Relaxed structures from a DFT study of these cases:
- S in place of one Si atom in the top plane of the Ru/Si-terminated CsCl-type RuSi(110) surface
- S in place of one Si atom 2.1 Å below the Ru/Si-terminated CsCl-type RuSi(110) surface
- S in place of one Si atom 4.2 Å below the Ru/Si-terminated CsCl-type RuSi(110) surface

They can include metastable forms, forms that only their symmetry keeps from distorting, and reference structures, such as a clean host or a free molecule. Many lattices were held, and may come from another functional. Learned potentials proposed many of the starting structures, and made any amorphous part.

A slab (36 Ru, 1 S and 35 Si atoms), relaxed in rev-vdW-DF2 with the first 24 atoms held:
72
Lattice="8.7915 0 0 -2.9305 8.2887 0 0 0 23.9" pbc="T T F"
Ru 4.396 0 5.5
Si 1.954 0.691 5.5
Ru -0.488 1.381 5.5
Si 5.861 2.072 5.5
Ru 3.419 2.763 5.5
Si 0.977 3.454 5.5
Ru -1.465 4.144 5.5
Si 4.884 4.835 5.5
Ru 2.442 5.526 5.5
Si 0 6.216 5.5
Ru -2.442 6.907 5.5
Si 3.907 7.598 5.5
Si 0 0 7.572
Ru 6.349 0.691 7.572
Si 3.907 1.381 7.572
Ru 1.465 2.072 7.572
Si -0.977 2.763 7.572
Ru 5.373 3.454 7.572
Si 2.93 4.144 7.572
Ru 0.488 4.835 7.572
Si -1.954 5.526 7.572
Ru 4.396 6.216 7.572
Si 1.954 6.907 7.572
Ru -0.489 7.598 7.572
Ru 4.394 0.007 9.624
Si 1.955 0.693 9.643
Ru 8.302 1.382 9.63
Si 5.863 2.075 9.645
Ru 3.421 2.769 9.618
Si 0.977 3.455 9.644
Ru -1.459 4.148 9.623
Si 4.885 4.837 9.647
Ru 2.437 5.531 9.626
Si -0.003 6.218 9.648
Ru 6.341 6.908 9.629
Si 3.904 7.597 9.646
Ru 6.341 0.685 11.697
Si 3.908 1.382 11.723
Ru 1.483 2.079 11.686
Si -0.966 2.739 11.739
Ru 5.383 3.458 11.677
Si 2.935 4.143 11.723
Ru 0.49 4.837 11.699
Si 6.835 5.527 11.733
Ru 4.375 6.214 11.7
Si 1.95 6.906 11.722
Ru -0.491 7.604 11.683
Si -2.925 8.276 11.719
Ru -0.468 1.382 13.702
Ru 3.459 2.767 13.712
Ru 7.332 4.105 13.718
Ru 6.359 6.85 13.697
Ru 1.441 8.272 13.722
Si 5.865 2.062 13.827
Si 0.985 3.456 13.832
Si 4.88 4.826 13.826
Ru 2.431 5.515 13.75
Si -0.007 6.214 13.817
Si 1.921 0.695 13.864
Si 3.936 7.62 13.856
Ru 6.283 0.671 15.758
Ru 1.581 2.148 15.766
Ru 5.412 3.467 15.774
Ru 0.43 4.836 15.771
Ru 4.388 6.222 15.759
Ru -0.53 7.602 15.756
Si 3.954 1.341 15.903
Si -0.932 2.667 15.851
Si 2.924 4.194 15.917
Si 6.832 5.491 15.881
Si 1.895 6.909 15.89
S 6.146 7.416 16.944

A slab (36 Ru, 1 S and 35 Si atoms), relaxed in rev-vdW-DF2 with the first 24 atoms held:
72
Lattice="8.7915 0 0 -2.9305 8.2887 0 0 0 23.9" pbc="T T F"
Ru 4.396 0 5.5
Si 1.954 0.691 5.5
Ru -0.488 1.381 5.5
Si 5.861 2.072 5.5
Ru 3.419 2.763 5.5
Si 0.977 3.454 5.5
Ru -1.465 4.144 5.5
Si 4.884 4.835 5.5
Ru 2.442 5.526 5.5
Si 0 6.216 5.5
Ru -2.442 6.907 5.5
Si 3.907 7.598 5.5
Si 0 0 7.572
Ru 6.349 0.691 7.572
Si 3.907 1.381 7.572
Ru 1.465 2.072 7.572
Si -0.977 2.763 7.572
Ru 5.373 3.454 7.572
Si 2.93 4.144 7.572
Ru 0.488 4.835 7.572
Si -1.954 5.526 7.572
Ru 4.396 6.216 7.572
Si 1.954 6.907 7.572
Ru -0.489 7.598 7.572
Ru 4.396 0 9.617
Si 1.959 0.692 9.645
Ru 8.299 1.38 9.632
Si 5.857 2.07 9.647
Ru 3.429 2.768 9.628
Si 0.979 3.456 9.646
Ru -1.465 4.144 9.643
Si 4.882 4.832 9.646
Ru 2.432 5.52 9.627
Si 0.004 6.218 9.647
Ru -2.438 6.908 9.631
Si 3.902 7.596 9.645
Si 0 0 11.71
Ru 6.321 0.678 11.691
Si 3.902 1.382 11.727
Ru 1.481 2.081 11.679
Si 7.816 2.753 11.724
Ru 5.372 3.451 11.723
Si 2.931 4.144 11.743
Ru 0.489 4.836 11.723
Si -1.955 5.535 11.724
Ru 4.381 6.206 11.678
Si 1.959 6.906 11.726
Ru -0.46 7.609 11.69
Ru 8.287 1.411 13.656
Ru -2.426 6.877 13.656
Si 1.911 0.679 13.817
Si 5.865 2.065 13.848
Ru 3.39 2.75 13.768
Ru -1.465 4.144 13.764
Ru 2.471 5.538 13.766
Si -0.004 6.222 13.848
Si 3.951 7.609 13.817
Ru 1.464 8.287 13.772
Si 0.978 3.449 13.854
Si 4.883 4.838 13.854
Ru 6.442 0.654 15.771
Ru 1.358 1.976 15.771
Ru 5.34 3.439 15.791
Ru 0.523 4.849 15.791
Ru 4.501 6.311 15.77
Ru -0.586 7.633 15.772
Si 3.975 1.339 15.919
Si 7.798 2.786 15.863
Si 2.932 4.147 15.939
Si -1.938 5.501 15.863
Si 1.886 6.95 15.921
S 0.009 0.001 16.69

A slab (36 Ru, 1 S and 35 Si atoms), relaxed in rev-vdW-DF2 with the first 24 atoms held:
72
Lattice="8.7915 0 0 -2.9305 8.2887 0 0 0 23.9" pbc="T T F"
Ru 4.396 0 5.5
Si 1.954 0.691 5.5
Ru -0.488 1.381 5.5
Si 5.861 2.072 5.5
Ru 3.419 2.763 5.5
Si 0.977 3.454 5.5
Ru -1.465 4.144 5.5
Si 4.884 4.835 5.5
Ru 2.442 5.526 5.5
Si 0 6.216 5.5
Ru -2.442 6.907 5.5
Si 3.907 7.598 5.5
Si 0 0 7.572
Ru 6.349 0.691 7.572
Si 3.907 1.381 7.572
Ru 1.465 2.072 7.572
Si -0.977 2.763 7.572
Ru 5.373 3.454 7.572
Si 2.93 4.144 7.572
Ru 0.488 4.835 7.572
Si -1.954 5.526 7.572
Ru 4.396 6.216 7.572
Si 1.954 6.907 7.572
Ru -0.489 7.598 7.572
Ru 4.405 0.006 9.632
Si 1.954 0.691 9.642
Ru 8.294 1.376 9.632
Ru 3.427 2.763 9.629
Ru 7.325 4.144 9.641
Ru 2.443 5.526 9.643
Ru 6.341 6.907 9.629
Si 5.86 2.073 9.651
Si 0.98 3.444 9.653
Si 4.884 4.835 9.651
Si -0.004 6.226 9.653
Si 3.908 7.597 9.651
Si 0.015 0.006 11.72
Ru 6.35 0.691 11.716
Si 3.891 1.375 11.724
Ru 1.458 2.096 11.66
Si 7.811 2.761 11.732
Ru 5.364 3.447 11.714
Si 2.932 4.146 11.731
Ru 0.488 4.835 11.701
Si 6.836 5.524 11.731
Ru 4.405 6.223 11.716
Si 1.956 6.909 11.731
Ru -0.481 7.575 11.66
Ru 7.319 4.142 13.738
Ru 2.447 5.528 13.738
Ru -0.48 1.391 13.753
Ru 3.408 2.768 13.754
Si 0.969 3.482 13.811
Si 4.883 4.833 13.842
Si 0.008 6.189 13.811
Ru -2.429 6.905 13.753
Si 3.901 7.608 13.85
Ru 1.459 8.28 13.755
Si 5.864 2.064 13.851
S 1.938 0.685 14.057
Ru 6.351 0.691 15.797
Ru 1.464 2.076 15.787
Ru 5.386 3.457 15.782
Ru 0.488 4.835 15.775
Ru 4.382 6.214 15.779
Ru -0.49 7.593 15.788
Si 7.811 2.767 15.966
Si 2.93 4.142 15.963
Si -1.955 5.529 15.964
Si 1.956 6.905 15.965
Si 3.954 1.407 16.056
Si 5.813 8.262 16.072

A slab (36 Ru, 1 S and 35 Si atoms), relaxed in rev-vdW-DF2 with the first 24 atoms held:
72
Lattice="8.7915 0 0 -2.9305 8.2887 0 0 0 23.9" pbc="T T F"
Ru 4.396 0 5.5
Si 1.954 0.691 5.5
Ru -0.488 1.381 5.5
Si 5.861 2.072 5.5
Ru 3.419 2.763 5.5
Si 0.977 3.454 5.5
Ru -1.465 4.144 5.5
Si 4.884 4.835 5.5
Ru 2.442 5.526 5.5
Si 0 6.216 5.5
Ru -2.442 6.907 5.5
Si 3.907 7.598 5.5
Si 0 0 7.572
Ru 6.349 0.691 7.572
Si 3.907 1.381 7.572
Ru 1.465 2.072 7.572
Si -0.977 2.763 7.572
Ru 5.373 3.454 7.572
Si 2.93 4.144 7.572
Ru 0.488 4.835 7.572
Si -1.954 5.526 7.572
Ru 4.396 6.216 7.572
Si 1.954 6.907 7.572
Ru -0.489 7.598 7.572
Ru 4.396 0 9.635
Si 1.952 0.69 9.643
Ru -0.487 1.383 9.646
Si 5.866 2.071 9.642
Ru 3.426 2.75 9.613
Si 0.976 3.452 9.63
Ru -1.466 4.144 9.641
Si 4.885 4.837 9.628
Ru 2.435 5.539 9.613
Si -0.004 6.217 9.642
Ru 6.348 6.906 9.646
Si 3.909 7.6 9.644
Si 0 0.001 11.733
Ru 6.351 0.691 11.704
Si 3.918 1.351 11.717
Ru 1.47 2.071 11.701
Si 7.807 2.766 11.734
Ru 5.376 3.454 11.704
Ru 0.483 4.836 11.705
Si -1.946 5.524 11.734
Ru 4.39 6.216 11.7
Si 1.941 6.939 11.717
Ru -0.491 7.599 11.704
S 2.935 4.147 11.861
Ru 4.395 0.001 13.743
Ru -0.482 1.385 13.732
Ru 3.416 2.781 13.715
Ru -1.466 4.145 13.749
Ru 2.445 5.51 13.715
Ru 6.341 6.906 13.73
Si 1.955 0.688 13.852
Si 5.867 2.069 13.853
Si 0.94 3.441 13.884
Si 4.921 4.851 13.886
Si -0.007 6.223 13.853
Si 3.905 7.604 13.853
Ru 6.359 0.697 15.779
Ru 1.487 2.071 15.783
Ru 5.359 3.439 15.785
Ru 0.502 4.853 15.783
Ru 4.374 6.221 15.784
Ru -0.501 7.595 15.779
Si -0.001 0.003 15.973
Si 3.915 1.354 16.005
Si -0.972 2.773 15.974
Si 2.931 4.146 15.981
Si 6.833 5.518 15.976
Si 1.944 6.938 16.005
